Relaxed structures: GaN/In0.1875Al0.0625Ga0.75N on GaN(10−10)

Each layer is strained to the substrate's lattice, and an alloy is one quasirandom cell.

A superlattice of the two layers (Al2Ga56In6N64), relaxed in r2SCAN:
128
Lattice="10.362 0 0 0 6.364 0 0 0 22.4159" pbc="T T T"
N 0.662 1.57 0.844
Ga 3.873 1.586 0.863
N 5.833 1.586 0.872
Ga 9.063 1.583 0.878
N 0.685 4.779 0.922
Ga 3.844 4.77 0.913
Ga 9.103 4.774 0.936
N 5.774 4.771 1.058
Ga 1.294 0.012 1.828
N 3.239 0.013 1.821
N 8.422 0.003 1.822
Ga 1.29 3.157 1.807
N 3.236 3.162 1.816
N 8.426 3.174 1.813
Ga 6.465 0.015 1.859
Ga 6.466 3.16 1.853
N 0.652 3.175 3.65
N 0.65 0.003 3.66
Ga 3.881 0.003 3.663
N 5.831 0.012 3.692
Ga 9.061 0.002 3.661
Ga 3.879 3.176 3.66
N 5.831 3.167 3.687
Ga 9.061 3.178 3.657
Ga 1.291 1.589 4.58
N 3.24 1.59 4.589
Ga 6.471 1.59 4.612
N 8.422 1.591 4.572
Ga 1.289 4.772 4.573
N 3.243 4.771 4.583
Ga 6.467 4.771 4.59
N 8.422 4.771 4.575
N 0.654 1.588 6.414
Ga 3.877 1.589 6.43
N 5.826 1.59 6.438
Ga 9.065 1.591 6.4
N 0.651 4.777 6.414
Ga 3.878 4.774 6.431
N 5.832 4.774 6.433
Ga 9.058 4.774 6.417
Ga 1.287 0.002 7.347
N 8.423 0.014 7.323
Ga 1.29 3.181 7.326
Ga 6.467 3.178 7.35
N 8.419 3.169 7.317
N 3.238 0 7.36
Ga 6.469 0.005 7.354
N 3.24 3.181 7.354
Ga 9.059 3.167 9.148
N 0.655 0.005 9.197
Ga 3.873 0.011 9.206
N 5.819 0.019 9.19
Ga 9.06 0.021 9.158
N 0.65 3.182 9.152
Ga 3.875 3.171 9.199
N 5.819 3.166 9.185
N 8.362 4.774 9.942
Ga 1.273 1.616 10.118
Ga 6.469 1.595 10.13
N 8.422 1.596 10.136
Ga 1.322 4.755 10.077
N 3.272 4.771 10.13
Ga 6.435 4.773 10.072
N 3.232 1.593 10.158
N 0.584 1.705 11.929
N 0.749 4.673 11.897
N 5.877 4.768 11.937
In 9.012 4.76 11.939
Ga 3.915 1.602 11.996
N 5.852 1.601 11.98
Ga 9.01 1.614 12.013
Ga 3.918 4.758 11.982
In 1.307 0.019 12.949
Ga 1.314 3.182 12.94
N 3.26 3.177 12.947
Ga 6.433 3.193 12.936
N 3.414 6.36 12.949
Ga 6.435 6.359 12.926
N 8.387 0.088 13.022
N 8.359 3.103 13.041
N 5.745 3.31 14.735
N 5.793 6.247 14.746
N 0.715 3.23 14.834
Ga 3.824 3.216 14.82
Ga 9.11 3.199 14.82
Ga 3.876 6.326 14.835
Ga 9.071 6.354 14.84
N 0.649 6.325 14.95
In 6.43 1.607 15.739
N 8.529 1.606 15.686
Ga 1.323 1.587 15.774
N 3.293 1.586 15.78
Al 1.268 4.784 15.803
N 3.163 4.775 15.808
Ga 6.473 4.768 15.759
N 8.423 4.764 15.799
N 0.787 1.511 17.61
Ga 3.91 4.778 17.635
N 5.853 4.775 17.625
N 0.598 4.866 17.565
Ga 3.887 1.576 17.675
In 9.05 1.577 17.704
Ga 9.018 4.786 17.68
N 5.832 1.583 17.759
N 3.411 3.193 18.625
Ga 6.431 3.196 18.645
Ga 1.319 6.344 18.606
N 3.26 6.338 18.612
Ga 6.43 6.345 18.645
In 1.309 3.223 18.674
N 8.388 3.291 18.74
N 8.361 6.252 18.743
N 5.753 0.088 20.444
N 0.709 0.035 20.497
Ga 3.828 0.012 20.484
N 5.799 3.096 20.464
Ga 3.878 3.159 20.511
Ga 9.109 6.356 20.526
Ga 9.068 3.188 20.564
N 0.644 3.14 20.676
N 3.172 1.588 21.442
Ga 6.466 1.58 21.428
N 8.418 1.575 21.448
N 3.255 4.768 21.449
Al 1.284 1.572 21.471
Ga 1.288 4.784 21.488
In 6.472 4.789 21.49
N 8.583 4.788 21.507
